Relaxed structures: Fm-3m NaCl(100) on P-4m2 AlGaAs2(100) [zincblende (110)]

3 cells of NaCl(100) on 2 of AlGaAs2(100), with [011] along [010]; the film is strained by +1.8% and −3.7% in the plane and +0.6% along its normal. The learned potential PET-MAD placed the film on the substrate, for up to three pairs of terminations. DFT then relaxed up to 6 Å on each side of the interface, with the rest of the substrate held and the rest of the film rigid, and the same atoms of each slab alone.

The interface (12 Al, 24 As, 21 Cl, 12 Ga and 21 Na atoms), relaxed in r2SCAN+rVV10:
90
Lattice="3.9959 0 0 0 11.3438 0 0 0 56" pbc="T T F"
As 1.995 4.082 6.937
As 1.995 9.754 6.937
Ga 3.993 5.254 7.629
Ga 3.993 10.925 7.629
Al 1.998 2.847 9.069
Al 1.998 8.518 9.069
As 3.994 1.431 9.186
As 3.994 7.103 9.186
As 2.001 4.216 11.141
As 2.001 9.888 11.141
Ga 0.004 5.654 11.184
Ga 0.004 11.325 11.184
As 0 1.421 13.163
Al 1.998 2.836 13.163
As 0 7.093 13.163
Al 1.998 8.508 13.163
Ga 0 0 15.161
As 1.998 4.251 15.161
Ga 0 5.672 15.161
As 1.998 9.923 15.161
As 0 1.421 17.159
Al 1.998 2.836 17.159
As 0 7.093 17.159
Al 1.998 8.508 17.159
Ga 0 0 19.157
As 1.998 4.251 19.157
Ga 0 5.672 19.157
As 1.998 9.923 19.157
As 0 1.421 21.154
Al 1.998 2.836 21.154
As 0 7.093 21.154
Al 1.998 8.508 21.154
Ga 0 0 23.152
As 1.998 4.251 23.152
Ga 0 5.672 23.152
As 1.998 9.923 23.152
As 3.995 1.431 25.147
Al 1.997 8.488 25.122
Al 1.997 2.856 25.182
As 3.995 7.065 25.164
As 1.996 9.963 27.086
Ga 3.994 0.043 27.171
As 1.996 4.24 27.241
Ga 3.994 5.663 27.198
Al 1.995 8.157 28.655
Al 1.995 2.586 29.081
As 3.993 1.231 29.255
As 3.993 6.991 29.305
Cl 1.995 3.543 31.287
Na 3.992 5.506 31.905
Na 3.991 1.382 32.133
Na 3.992 9.092 32.32
Cl 1.994 7.242 32.446
Cl 1.994 10.944 32.372
Cl 3.99 1.61 34.961
Cl 3.99 5.268 34.967
Na 1.992 3.458 35.13
Na 1.992 7.216 35.099
Cl 3.99 9.113 35.148
Na 1.992 10.984 35.067
Na 3.99 1.549 37.864
Cl 1.992 3.439 37.864
Na 3.99 5.33 37.864
Cl 1.992 7.221 37.864
Na 3.99 9.111 37.864
Cl 1.992 11.002 37.864
Cl 3.99 1.549 40.655
Na 1.992 3.439 40.655
Cl 3.99 5.33 40.655
Na 1.992 7.221 40.655
Cl 3.99 9.111 40.655
Na 1.992 11.002 40.655
Na 3.99 1.549 43.446
Cl 1.992 3.439 43.446
Na 3.99 5.33 43.446
Cl 1.992 7.221 43.446
Na 3.99 9.111 43.446
Cl 1.992 11.002 43.446
Cl 3.993 1.55 46.224
Cl 3.993 5.331 46.224
Cl 3.993 9.112 46.224
Na 2.002 3.445 46.254
Na 2.002 7.227 46.254
Na 2.002 11.008 46.254
Na 3.992 1.549 48.971
Na 3.992 5.33 48.971
Na 3.992 9.111 48.971
Cl 1.994 3.438 49.08
Cl 1.994 7.219 49.08
Cl 1.994 11.001 49.08

The strained slab of Fm-3m NaCl(100) alone (21 Cl and 21 Na atoms), relaxed in r2SCAN+rVV10:
42
Lattice="3.9959 0 0 0 11.3438 0 0 0 30.24" pbc="T T F"
Cl 1.991 3.45 6.7
Cl 1.995 7.232 6.699
Cl 1.995 11.016 6.702
Na 0.005 1.562 6.81
Na 3.99 5.343 6.809
Na 3.993 9.124 6.811
Cl 3.988 1.56 9.549
Na 1.99 3.45 9.512
Cl 3.989 5.34 9.549
Na 1.989 7.231 9.511
Cl 3.99 9.122 9.55
Na 1.99 11.016 9.512
Na 3.988 1.561 12.325
Cl 1.99 3.452 12.325
Na 3.988 5.342 12.325
Cl 1.99 7.233 12.325
Na 3.988 9.124 12.325
Cl 1.99 11.014 12.325
Cl 3.988 1.561 15.116
Na 1.99 3.452 15.116
Cl 3.988 5.342 15.116
Na 1.99 7.233 15.116
Cl 3.988 9.124 15.116
Na 1.99 11.014 15.116
Na 3.988 1.561 17.907
Cl 1.99 3.452 17.907
Na 3.988 5.342 17.907
Cl 1.99 7.233 17.907
Na 3.988 9.124 17.907
Cl 1.99 11.014 17.907
Cl 3.99 1.562 20.685
Na 1.999 3.458 20.715
Cl 3.99 5.343 20.685
Na 1.999 7.239 20.715
Cl 3.99 9.124 20.685
Na 1.999 11.02 20.715
Na 3.99 1.561 23.431
Na 3.99 5.342 23.431
Na 3.99 9.124 23.431
Cl 1.992 3.45 23.541
Cl 1.992 7.232 23.541
Cl 1.992 11.013 23.541

The interface (12 Al, 24 As, 21 Cl, 12 Ga and 21 Na atoms), relaxed in r2SCAN+rVV10:
90
Lattice="3.9959 0 0 0 11.3438 0 0 0 56" pbc="T T F"
As 3.987 1.241 6.944
As 3.987 6.913 6.944
Al 1.989 2.427 7.601
Al 1.989 8.099 7.601
Ga 0 0.022 9.091
Ga 0 5.694 9.091
As 1.997 4.26 9.183
As 1.997 9.932 9.183
As 3.993 1.405 11.158
Al 1.996 2.828 11.183
As 3.993 7.076 11.158
Al 1.996 8.499 11.183
Ga 0 0 13.168
As 1.998 4.251 13.168
Ga 0 5.672 13.168
As 1.998 9.923 13.168
As 0 1.421 15.166
Al 1.998 2.836 15.166
As 0 7.093 15.166
Al 1.998 8.508 15.166
Ga 0 0 17.164
As 1.998 4.251 17.164
Ga 0 5.672 17.164
As 1.998 9.923 17.164
As 0 1.421 19.162
Al 1.998 2.836 19.162
As 0 7.093 19.162
Al 1.998 8.508 19.162
Ga 0 0 21.16
As 1.998 4.251 21.16
Ga 0 5.672 21.16
As 1.998 9.923 21.16
As 0 1.421 23.158
Al 1.998 2.836 23.158
As 0 7.093 23.158
Al 1.998 8.508 23.158
Ga 0 5.639 25.113
Ga 3.995 0.016 25.175
As 1.998 4.216 25.178
As 1.997 9.931 25.161
As 3.993 7.123 27.077
As 3.993 1.416 27.224
Al 1.995 2.835 27.23
Al 1.996 8.534 27.181
Ga 3.993 5.319 28.644
Ga 3.993 11.023 28.957
As 1.995 4.157 29.32
As 1.995 9.705 29.295
Cl 3.994 0.686 31.467
Na 1.995 2.618 31.97
Na 1.995 9.995 32.169
Na 1.996 6.282 32.321
Cl 3.993 8.145 32.348
Cl 3.993 4.423 32.424
Cl 1.993 2.441 34.979
Na 3.991 8.153 35.041
Cl 1.993 10.11 34.991
Na 3.991 0.62 35.069
Na 3.991 4.38 35.073
Cl 1.993 6.279 35.141
Cl 3.991 0.603 37.849
Na 1.993 2.493 37.849
Cl 3.991 4.384 37.849
Na 1.993 6.274 37.849
Cl 3.991 8.165 37.849
Na 1.993 10.056 37.849
Na 3.991 0.603 40.64
Cl 1.993 2.493 40.64
Na 3.991 4.384 40.64
Cl 1.993 6.274 40.64
Na 3.991 8.165 40.64
Cl 1.993 10.056 40.64
Cl 3.991 0.603 43.432
Na 1.993 2.493 43.432
Cl 3.991 4.384 43.432
Na 1.993 6.274 43.432
Cl 3.991 8.165 43.432
Na 1.993 10.056 43.432
Na 0.004 0.608 46.239
Cl 1.995 2.494 46.209
Na 0.004 4.39 46.239
Cl 1.995 6.275 46.209
Na 0.004 8.171 46.239
Cl 1.995 10.056 46.209
Na 1.995 2.493 48.956
Na 1.995 6.274 48.956
Na 1.995 10.056 48.956
Cl 3.993 0.601 49.065
Cl 3.993 4.382 49.065
Cl 3.993 8.164 49.065
